Relaxed structures: Al0.1875Ga0.8125As/GaAs0.5625Sb0.4375 on GaAs(001)

Each layer is strained to the substrate's lattice, and an alloy is one quasirandom cell.

A superlattice of the two layers (Al4As39Ga44Sb9), relaxed in r2SCAN:
96
Lattice="7.9917 0 0 0 7.9917 0 0 0 35.045" pbc="T T T"
Al 7.989 0.004 0.62
Ga 4.001 0.075 0.688
Ga 3.977 3.927 0.718
Ga 0.017 3.991 0.65
As 1.982 0.014 2.076
As 6.012 0.017 2.081
As 1.982 3.981 2.118
As 6.007 3.982 2.085
Ga 1.983 1.99 3.533
Ga 6.011 1.999 3.525
Ga 2 6.002 3.504
Ga 5.991 5.995 3.493
As 3.998 1.996 4.933
As 3.998 5.996 4.928
As 7.989 5.998 4.927
As 7.991 1.996 4.965
Ga 3.998 0 6.36
Al 0 4.005 6.357
Ga 3.996 3.997 6.357
Al 7.99 7.984 6.36
As 1.998 3.999 7.778
As 5.994 3.999 7.779
As 1.997 7.99 7.779
As 5.995 7.99 7.779
Ga 2.001 1.999 9.203
Ga 5.99 1.998 9.2
Ga 2.002 5.994 9.205
Ga 5.99 5.995 9.203
As 3.998 1.995 10.626
As 7.989 1.992 10.623
As 3.998 5.998 10.623
As 7.99 6 10.624
Ga 4.003 4 12.034
Ga 7.984 3.996 12.034
Al 0.002 0 12.054
Ga 3.995 7.989 12.052
As 2 3.999 13.432
As 5.99 4 13.467
As 2 7.989 13.479
As 5.993 7.988 13.474
Ga 2.013 2.024 14.866
Ga 5.983 1.999 14.886
Ga 1.998 5.968 14.881
Ga 5.992 5.992 14.903
As 0.012 2.021 16.271
As 3.987 2.018 16.316
As 0.01 5.973 16.315
As 3.983 5.97 16.317
Ga 0.068 0.024 17.663
Ga 3.916 7.989 17.696
Ga 4.003 3.995 17.784
Ga 7.985 3.972 17.753
As 1.978 0.018 19.164
Sb 6.004 0.004 19.222
As 1.984 3.98 19.176
As 6.01 3.968 19.228
Ga 1.992 2.001 20.628
Ga 1.942 5.995 20.556
Ga 6.09 5.893 20.715
Ga 5.992 2.07 20.778
As 0.049 2.011 22.128
As 3.938 2.015 22.134
As 0.074 5.978 22.125
Sb 3.959 5.983 22.18
Ga 0.076 0.001 23.547
Ga 0.096 3.994 23.564
Ga 3.9 0.12 23.665
Ga 3.886 3.882 23.684
As 1.953 0.038 25.127
As 1.953 3.958 25.131
Sb 6.021 0.045 25.154
Sb 6.023 3.957 25.153
Ga 1.989 5.981 26.5
Ga 1.912 2.012 26.616
Ga 5.98 5.999 26.717
Ga 6.116 1.999 26.837
As 0.084 2.026 28.243
Sb 0.057 5.983 28.232
Sb 3.92 5.97 28.245
Sb 3.95 2.012 28.25
Ga 0.114 0.111 29.721
Ga 0.034 3.902 29.807
Ga 3.865 7.987 29.844
Ga 3.978 3.989 29.924
As 1.946 0.038 31.321
Sb 6.026 0.023 31.26
As 6.037 3.944 31.276
As 1.965 3.962 31.317
Ga 6.12 5.891 32.73
Ga 1.889 5.99 32.685
Ga 1.992 2.006 32.803
Ga 5.993 2.068 32.851
Sb 3.993 5.98 34.197
As 0.008 2.013 34.256
As 3.982 2.018 34.258
As 0.018 5.977 34.251
